Relaxed structures: Fm-3m Ag(100) on P-4m2 HgCdTe2(001) [zincblende (100)]

5 cells of Ag(100) on 2 of HgCdTe2(001), with [031] along [110]; the film is strained by +1.0% and +1.0% in the plane and −1.4% along its normal. The learned potential PET-MAD placed the film on the substrate, for up to three pairs of terminations. DFT then relaxed up to 6 Å on each side of the interface, with the rest of the substrate held and the rest of the film rigid, and the same atoms of each slab alone.

The interface (Ag30Cd8Hg8Te16), relaxed in r2SCAN+rVV10:
62
Lattice="4.6089 4.6089 0 -4.6089 4.6089 0 0 0 50.4" pbc="T T F"
Hg 0.001 0.001 7.401
Te -0.002 2.632 7.52
Te 0.002 6.585 7.509
Cd -2.3 6.905 9.21
Cd 2.303 6.905 9.213
Te -2.317 4.601 10.844
Te 2.315 4.601 10.845
Hg 0 0 12.492
Hg 0 4.609 12.492
Te 0 2.304 14.138
Te 0 6.913 14.138
Cd -2.305 2.304 15.769
Cd 2.305 2.304 15.769
Te -2.304 4.609 17.401
Te 2.304 4.609 17.401
Hg 0 0 19.047
Hg 0 4.609 19.047
Te 0 2.304 20.693
Te 0 6.913 20.693
Cd -2.305 2.304 22.325
Cd 2.305 2.304 22.325
Te -2.304 4.609 23.956
Te 2.304 4.609 23.956
Hg 0 0 25.602
Hg 0 4.609 25.602
Te -0.022 2.318 27.234
Te 0.083 6.894 27.233
Cd 2.329 2.328 28.759
Cd -2.245 2.262 28.974
Te -2.655 4.659 30.412
Te 2.695 4.485 30.582
Hg 0.041 5.869 31.072
Ag 0.139 1.121 32.904
Ag 1.065 3.832 32.978
Ag 1.996 6.685 33.008
Ag -0.787 7.62 33.037
Ag -1.727 4.784 33.066
Ag 1.966 2.043 34.998
Ag -0.761 2.942 34.966
Ag -3.556 3.895 35.023
Ag 2.913 4.82 34.998
Ag 0.14 5.724 34.988
Ag 0.141 1.122 37.027
Ag 1.063 3.889 37.006
Ag -1.695 4.799 37
Ag 1.99 6.649 37.002
Ag -0.786 7.569 37.008
Ag 1.987 2.039 39.009
Ag -0.778 2.961 39.009
Ag -3.544 3.883 39.009
Ag 2.909 4.805 39.009
Ag 0.143 5.726 39.009
Ag 0.14 1.115 41.032
Ag 1.062 3.881 41.032
Ag -1.703 4.803 41.032
Ag 1.984 6.646 41.032
Ag -0.782 7.568 41.032
Ag 1.983 2.039 43.009
Ag -0.782 2.961 43.009
Ag -3.547 3.882 43.009
Ag 2.905 4.804 43.009
Ag 0.14 5.726 43.009

The strained slab of Fm-3m Ag(100) alone (Ag30), relaxed in r2SCAN+rVV10:
30
Lattice="4.6089 4.6089 0 -4.6089 4.6089 0 0 0 23.04" pbc="T T F"
Ag 0.154 1.109 6.513
Ag 1.076 3.874 6.513
Ag -1.689 4.796 6.513
Ag 1.998 6.64 6.513
Ag -0.768 7.562 6.513
Ag 1.998 2.03 8.491
Ag -0.767 2.951 8.491
Ag -3.533 3.873 8.491
Ag 2.92 4.795 8.491
Ag 0.155 5.717 8.491
Ag 0.156 1.107 10.513
Ag 1.077 3.873 10.513
Ag -1.688 4.794 10.513
Ag 1.999 6.638 10.513
Ag -0.766 7.56 10.513
Ag 2.001 2.029 12.527
Ag -0.765 2.951 12.527
Ag -3.53 3.872 12.527
Ag 2.922 4.794 12.527
Ag 0.157 5.716 12.527
Ag 0.154 1.105 14.549
Ag 1.075 3.87 14.549
Ag -1.69 4.792 14.549
Ag 1.997 6.636 14.549
Ag -0.768 7.558 14.549
Ag 1.997 2.029 16.527
Ag -0.769 2.95 16.527
Ag -3.534 3.872 16.527
Ag 2.919 4.794 16.527
Ag 0.153 5.716 16.527
